Relaxed structures: Pnma YAlO3(110) on P21/c La2Si2O7(001)

1 cell of YAlO3(110) on 1 of La2Si2O7(001), with [001] along [100]; the film is strained by +5.0% and −3.6% in the plane and −0.6% along its normal. The learned potential PET-MAD placed the film on the substrate, for up to three pairs of terminations. DFT then relaxed up to 6 Å on each side of the interface, with the rest of the substrate held and the rest of the film rigid, and the same atoms of each slab alone.

The strained slab of Pnma YAlO3(110) alone (18 Al, 54 O and 18 Y atoms), relaxed in r2SCAN+rVV10:
90
Lattice="5.4243 0 0 0 8.7458 0 0 0 33.6" pbc="T T F"
O 0.42 1.076 6.934
Y 0.03 3.144 7.2
O 3.247 3.097 7.404
O 4.71 5.263 7.602
Al 3.178 4.663 8.346
Al 0.23 0.268 8.409
O 1.288 3.713 8.953
Y 2.849 1.878 9.218
O 2.446 6.062 9.183
O 4.557 7.9 9.236
O 1.736 8.673 9.306
O 5.103 1.67 9.425
Y 0.241 5.898 9.458
O 4.046 3.992 9.808
Al 2.944 7.51 10.218
Al 0.184 3.137 10.459
O 1.742 2.263 11.116
Y 0.202 0.281 11.327
O 0.669 4.626 11.403
O 4.095 6.432 11.401
O 3.36 0.161 11.476
O 1.387 7.123 11.454
Y 2.916 4.518 11.667
O 4.488 2.509 11.853
Al 2.915 1.652 12.514
Al 0.206 6.025 12.501
O 1.338 0.769 13.222
Y 2.896 7.59 13.404
O 2.456 3.151 13.499
O 4.484 4.903 13.575
O 1.773 5.647 13.596
O 5.169 7.398 13.675
Y 0.184 2.96 13.769
O 4.05 1.033 13.951
Al 0.203 0.153 14.657
Al 2.917 4.528 14.656
O 1.782 8.02 15.361
Y 0.224 6.092 15.544
O 0.663 1.653 15.639
O 4.06 3.406 15.713
O 1.348 4.15 15.738
O 3.375 5.904 15.814
Y 2.935 1.463 15.908
O 4.493 8.283 16.092
Al 0.203 3.029 16.796
Al 2.916 7.404 16.797
O 1.338 6.522 17.502
Y 2.896 4.597 17.684
O 2.456 0.157 17.779
O 4.484 1.91 17.855
O 1.773 2.653 17.877
O 5.169 4.405 17.955
Y 0.184 8.712 18.049
O 4.05 6.786 18.231
Al 2.917 1.534 18.936
Al 0.203 5.906 18.938
O 1.782 5.026 19.642
Y 0.224 3.099 19.824
O 0.663 7.406 19.919
O 4.06 0.413 19.994
O 1.348 1.157 20.019
O 3.375 2.91 20.094
Y 2.935 7.216 20.189
O 4.493 5.29 20.372
Al 0.204 0.031 21.097
Al 2.917 4.41 21.079
O 1.336 3.552 21.738
Y 2.915 1.549 21.926
O 2.471 5.901 22.113
O 4.455 7.677 22.143
O 5.161 1.43 22.195
O 1.749 8.378 22.183
Y 0.207 5.775 22.269
O 4.085 3.794 22.473
Al 0.223 2.922 23.139
Al 2.888 7.296 23.374
O 1.788 2.065 23.785
Y 0.166 0.164 24.136
O 0.728 4.396 24.173
O 4.084 6.128 24.298
O 1.262 6.915 24.348
Y 2.981 4.179 24.37
O 3.387 8.741 24.413
O 4.553 2.354 24.639
Al 0.176 5.801 25.186
Al 2.645 1.387 25.254
O 1.109 0.792 26.003
O 2.591 2.955 26.19
Y 0.383 2.932 26.384
O 0.018 5.011 26.678

The interface (18 Al, 12 La, 96 O, 12 Si and 18 Y atoms), relaxed in r2SCAN+rVV10:
156
Lattice="5.4243 0 0 0 8.7458 0 0 0 53.76" pbc="T T F"
O 5.419 4.089 6.947
O 2.74 3.845 7.115
La 1.495 5.597 7.196
Si 4.106 4.247 7.845
O 3.914 5.895 8.081
O 1.218 6.728 9.243
O 4.29 3.49 9.278
O 0.071 1.001 9.533
La 4.183 7.782 9.479
O 3.008 1.152 9.867
Si 4.346 2.062 10.05
Si 1.401 6.577 10.85
O 1.389 5.036 11.322
O 2.753 7.328 11.34
O 0.139 7.409 11.485
La 1.412 0.993 11.593
O 4.686 2.287 11.627
O 1.965 2.873 12.764
Si 1.575 4.435 12.828
La 4.201 7.076 13.514
O 2.808 5.109 13.642
O 0.219 4.668 13.708
O 2.728 0.295 13.805
O 0.138 0.736 13.871
La 4.169 2.703 13.998
Si 1.371 0.062 14.685
O 0.981 7.246 14.749
O 3.78 6.428 15.813
La 1.494 5.317 15.869
O 2.77 3.097 16.004
O 1.542 0.685 16.179
O 0.181 3.019 16.261
Si 1.545 2.225 16.685
Si 4.066 6.52 17.396
O 0.006 5.727 17.82
O 4.07 8.061 17.902
O 2.841 5.648 18.077
La 4.117 3.428 18.212
O 1.832 2.318 18.268
O 4.63 1.5 19.332
Si 4.24 8.684 19.396
La 1.442 6.043 20.083
O 0.049 8.01 20.21
O 2.884 8.451 20.276
O 2.803 3.637 20.439
O 5.393 4.078 20.373
La 1.41 1.67 20.567
Si 4.037 4.296 21.263
O 3.671 5.859 21.339
O 1.102 6.806 22.367
La 4.212 7.81 22.437
O 2.757 1.344 22.611
O 4.191 3.643 22.747
O 5.378 1.29 22.879
Si 4.014 2.122 23.274
Si 1.491 6.74 23.925
O 2.772 7.65 24.31
O 1.686 5.183 24.384
O 0.261 7.528 24.703
La 1.376 0.958 24.86
O 3.75 2.015 24.875
O 4.663 5.044 25.428
Si 0.771 4.679 25.633
O 1.086 3.116 25.918
La 3.411 3.538 26.661
Y 4.874 7.189 26.829
O 0.211 0.604 27.02
O 1.324 5.472 26.96
O 2.884 7.762 27.567
O 3.938 5.407 27.853
Al 2.344 6.125 28.375
Al 0.046 1.519 28.471
O 4.365 2.846 28.784
O 0.77 6.967 29.065
O 1.543 2.004 29.295
Y 2.575 0.024 29.418
O 1.954 4.675 29.533
Y 5.108 4.85 29.577
O 4.774 0.417 29.701
O 3.572 6.747 29.964
Al 2.329 3.188 30.469
Al 5.196 7.551 30.556
O 1.343 8.347 31.275
O 3.688 4.14 31.479
Y 5.117 1.601 31.578
O 2.885 1.746 31.611
O 0.914 3.474 31.643
O 0.189 6.024 31.558
Y 2.448 6.119 31.735
O 4.071 8.176 32.015
Al 2.456 0.205 32.662
Al 5.178 4.618 32.653
O 0.882 1.099 33.373
Y 2.439 3.023 33.555
O 1.317 4.967 33.748
O 4.028 5.711 33.726
O 2 7.463 33.65
O 4.713 3.216 33.826
Y 5.152 7.654 33.92
O 3.594 0.835 34.102
Al 5.171 1.715 34.809
Al 2.461 6.086 34.807
O 1.326 2.594 35.513
Y 5.192 4.522 35.695
O 0.207 0.215 35.79
O 0.891 6.464 35.889
O 3.604 7.207 35.864
O 2.919 4.71 35.965
Y 2.479 0.405 36.059
O 4.037 2.33 36.243
Al 2.46 3.21 36.948
Al 5.171 7.584 36.947
O 0.882 4.092 37.653
Y 2.439 6.016 37.835
O 2 1.711 37.931
O 1.317 7.96 38.028
O 4.028 8.704 38.006
O 4.713 6.209 38.106
Y 5.152 1.901 38.2
O 3.594 3.828 38.382
Al 2.461 0.333 39.087
Al 5.171 4.708 39.089
O 1.326 5.587 39.793
Y 5.192 7.515 39.975
O 3.604 1.455 40.145
O 0.207 3.208 40.07
O 0.891 0.711 40.17
O 2.919 7.703 40.245
Y 2.479 3.398 40.34
O 4.037 5.324 40.523
Al 5.172 1.837 41.248
Al 2.461 6.204 41.231
O 0.88 7.062 41.889
Y 2.459 0.319 42.077
O 4.705 0.438 42.346
O 1.293 2.236 42.334
O 3.999 2.937 42.294
O 2.015 4.713 42.264
Y 5.175 4.839 42.42
O 3.629 6.82 42.624
Al 5.191 7.692 43.291
Al 2.432 3.318 43.525
O 1.332 8.549 43.936
Y 5.134 1.704 44.287
O 0.272 6.218 44.324
O 3.628 4.485 44.449
O 0.806 3.699 44.499
Y 2.525 6.435 44.521
O 2.931 1.872 44.564
O 4.097 8.259 44.79
Al 5.144 4.812 45.337
Al 2.189 0.48 45.405
O 0.653 1.076 46.154
O 2.135 7.659 46.341
Y 5.351 7.681 46.535
O 4.987 5.603 46.829

The interface (18 Al, 12 La, 96 O, 12 Si and 18 Y atoms), relaxed in r2SCAN+rVV10:
156
Lattice="5.4243 0 0 0 8.7458 0 0 0 53.76" pbc="T T F"
O 3.498 3.251 7.119
La 1.684 2.153 7.657
O 0.544 3.92 7.743
Si 4.408 4.219 8.062
O 4.05 5.777 8.097
O 0.098 1.232 9.331
O 1.246 6.981 9.268
La 4.316 7.543 9.354
O 2.94 1.236 9.564
O 4.152 3.617 9.606
Si 4.285 2.062 10.031
Si 1.471 6.635 10.81
O 1.414 5.079 11.281
O 2.853 7.35 11.314
O 0.222 7.448 11.536
La 1.464 0.928 11.579
O 4.529 1.913 11.617
O 1.965 2.873 12.708
Si 1.575 4.435 12.772
La 4.201 7.076 13.459
O 2.808 5.109 13.586
O 2.728 0.295 13.749
O 0.219 4.668 13.652
O 0.138 0.736 13.815
La 4.169 2.703 13.943
Si 1.371 0.062 14.63
O 0.981 7.246 14.693
La 1.494 5.317 15.814
O 3.78 6.428 15.758
O 2.77 3.097 15.949
O 1.542 0.685 16.123
O 0.181 3.019 16.205
Si 1.545 2.225 16.629
Si 4.066 6.52 17.341
O 0.006 5.727 17.765
O 4.07 8.061 17.847
O 2.841 5.648 18.021
O 1.832 2.318 18.212
La 4.117 3.428 18.157
O 4.63 1.5 19.277
Si 4.24 8.684 19.34
La 1.442 6.043 20.027
O 0.049 8.01 20.155
O 2.884 8.451 20.221
O 5.393 4.078 20.318
O 2.803 3.637 20.384
La 1.41 1.67 20.511
Si 4.036 4.296 21.228
O 3.625 5.857 21.292
O 0.904 6.529 22.314
La 4.191 7.862 22.302
O 2.903 1.33 22.624
O 0.116 1.388 22.622
O 4.172 3.665 22.741
Si 4.215 2.11 23.249
Si 1.193 6.676 23.88
O 2.664 7.304 24.171
O 0.165 7.843 24.417
O 0.715 5.33 24.688
La 1.657 1.142 24.781
O 4.121 1.788 24.842
O 1.005 3.037 26.136
Si 1.191 4.641 26.133
La 4.094 6.805 26.054
O 2.629 5.232 26.411
O 1.778 0.432 27.04
O 0.118 5.299 27.202
Y 5.158 1.664 27.597
O 4.268 8.348 27.75
O 3.883 3.356 28.025
Al 2.623 0.099 28.582
Al 5.155 4.447 28.739
O 0.478 2.923 29.409
O 0.996 0.47 29.611
O 1.103 5.407 29.576
O 3.654 1.243 29.652
Y 5.179 7.359 29.705
O 2.905 7.502 29.75
Y 2.64 3.271 29.79
O 4.009 5.173 29.953
Al 5.333 1.663 30.671
Al 2.462 6.03 30.701
O 1.049 6.989 31.532
Y 2.556 0.12 31.595
O 4.2 2.823 31.715
O 4.851 0.297 31.836
O 1.444 2.065 31.786
O 2.152 4.582 31.772
Y 5.308 4.778 31.954
O 3.787 6.685 32.106
Al 2.606 3.196 32.851
Al 5.318 7.571 32.888
O 1.473 8.453 33.562
Y 5.34 1.632 33.744
O 0.355 6.072 33.84
O 1.038 3.576 33.937
O 3.752 4.319 33.915
O 3.067 1.824 34.015
Y 2.627 6.263 34.11
O 4.186 8.189 34.291
Al 2.608 0.323 34.998
Al 5.319 4.695 34.996
O 1.029 1.203 35.702
Y 2.587 3.131 35.884
O 2.147 7.569 35.979
O 1.463 5.072 36.079
O 4.175 5.816 36.054
O 4.861 3.319 36.154
Y 5.3 7.759 36.249
O 3.742 0.939 36.432
Al 5.319 1.819 37.138
Al 2.608 6.193 37.137
O 1.473 2.7 37.843
Y 5.34 4.625 38.025
O 0.355 0.319 38.12
O 1.038 6.569 38.217
O 3.752 7.313 38.196
O 3.067 4.818 38.295
Y 2.627 0.51 38.39
O 4.186 2.437 38.572
Al 2.608 3.317 39.278
Al 5.319 7.688 39.277
O 1.029 4.196 39.982
Y 2.587 6.124 40.165
O 4.175 0.063 40.334
O 2.147 1.817 40.26
O 4.861 6.312 40.435
O 1.463 8.066 40.359
Y 5.3 2.006 40.529
O 3.742 3.932 40.712
Al 5.32 4.826 41.41
Al 2.599 0.463 41.492
O 1.465 5.742 42.148
Y 5.343 7.632 42.254
O 0.957 0.826 42.438
O 3.767 1.636 42.385
O 0.355 3.364 42.417
Y 2.634 3.511 42.633
O 3.086 7.879 42.72
O 4.183 5.483 42.82
Al 5.25 1.932 43.49
Al 2.686 6.329 43.624
O 1.116 7.188 44.363
O 2.219 4.77 44.497
O 4.687 0.576 44.645
O 1.38 2.228 44.561
O 4.172 3.124 44.604
Y 5.407 4.945 44.69
Y 2.475 0.356 44.891
O 3.953 6.788 45.193
Al 5.305 7.873 45.443
Al 2.362 3.339 45.649
Y 5.209 1.991 46.491
O 0.833 3.886 46.509
O 0.842 0.002 46.584
O 3.052 2.013 46.637

The strained slab of Pnma YAlO3(110) alone (18 Al, 54 O and 18 Y atoms), relaxed in r2SCAN+rVV10:
90
Lattice="5.4243 0 0 0 8.7458 0 0 0 33.6" pbc="T T F"
O 2.152 1.643 7.325
Y 5.416 1.651 7.438
O 4.376 3.632 7.363
O 4.369 8.509 7.44
Al 2.845 0.31 8.299
Al 5.325 4.511 8.502
O 1.255 5.588 8.75
Y 2.728 3.288 9.051
O 1.042 0.514 9.339
O 0.519 3.069 9.311
Y 5.225 7.436 9.251
O 3.828 1.415 9.386
O 2.986 7.615 9.439
O 4.092 5.205 9.573
Al 2.523 6.059 10.317
Al 5.383 1.704 10.447
O 1.026 6.899 11.116
O 2.13 4.507 11.217
Y 2.579 0.133 11.311
O 4.857 0.267 11.512
O 4.245 2.809 11.498
O 1.437 2.007 11.554
Y 5.299 4.744 11.682
O 3.749 6.644 11.785
Al 2.612 3.179 12.449
Al 5.313 7.555 12.53
O 1.467 8.452 13.225
Y 5.334 1.631 13.407
O 0.349 6.071 13.503
O 1.032 3.575 13.6
O 3.745 4.319 13.578
O 3.061 1.823 13.678
Y 2.621 6.262 13.773
O 4.18 8.188 13.954
Al 2.602 0.323 14.661
Al 5.313 4.694 14.659
O 1.023 1.202 15.365
Y 2.581 3.13 15.547
O 2.142 7.568 15.642
O 1.457 5.072 15.742
O 4.169 5.815 15.717
O 4.855 3.318 15.817
Y 5.294 7.758 15.912
O 3.736 0.938 16.095
Al 5.313 1.818 16.801
Al 2.602 6.192 16.8
O 1.467 2.7 17.506
Y 5.334 4.624 17.688
O 0.349 0.318 17.783
O 1.032 6.568 17.88
O 3.745 7.312 17.859
O 3.061 4.817 17.959
Y 2.621 0.509 18.053
O 4.18 2.436 18.235
Al 2.602 3.316 18.941
Al 5.313 7.687 18.94
O 1.023 4.195 19.645
Y 2.581 6.123 19.828
O 2.142 1.816 19.923
O 4.169 0.062 19.997
O 1.457 8.065 20.022
O 4.855 6.311 20.098
Y 5.294 2.006 20.192
O 3.736 3.931 20.376
Al 5.314 4.825 21.073
Al 2.592 0.462 21.155
O 1.459 5.741 21.811
Y 5.337 7.631 21.917
O 3.761 1.635 22.048
O 0.951 0.825 22.101
O 0.349 3.363 22.081
Y 2.628 3.51 22.297
O 3.08 7.878 22.383
O 4.177 5.482 22.483
Al 5.244 1.931 23.153
Al 2.68 6.328 23.287
O 1.11 7.187 24.026
O 1.374 2.227 24.224
O 2.213 4.769 24.16
O 4.681 0.575 24.308
O 4.166 3.123 24.267
Y 5.401 4.944 24.353
Y 2.469 0.355 24.554
O 3.947 6.787 24.856
Al 5.299 7.872 25.106
Al 2.356 3.338 25.312
O 0.836 0.001 26.247
Y 5.203 1.99 26.154
O 0.827 3.885 26.172
O 3.046 2.012 26.3
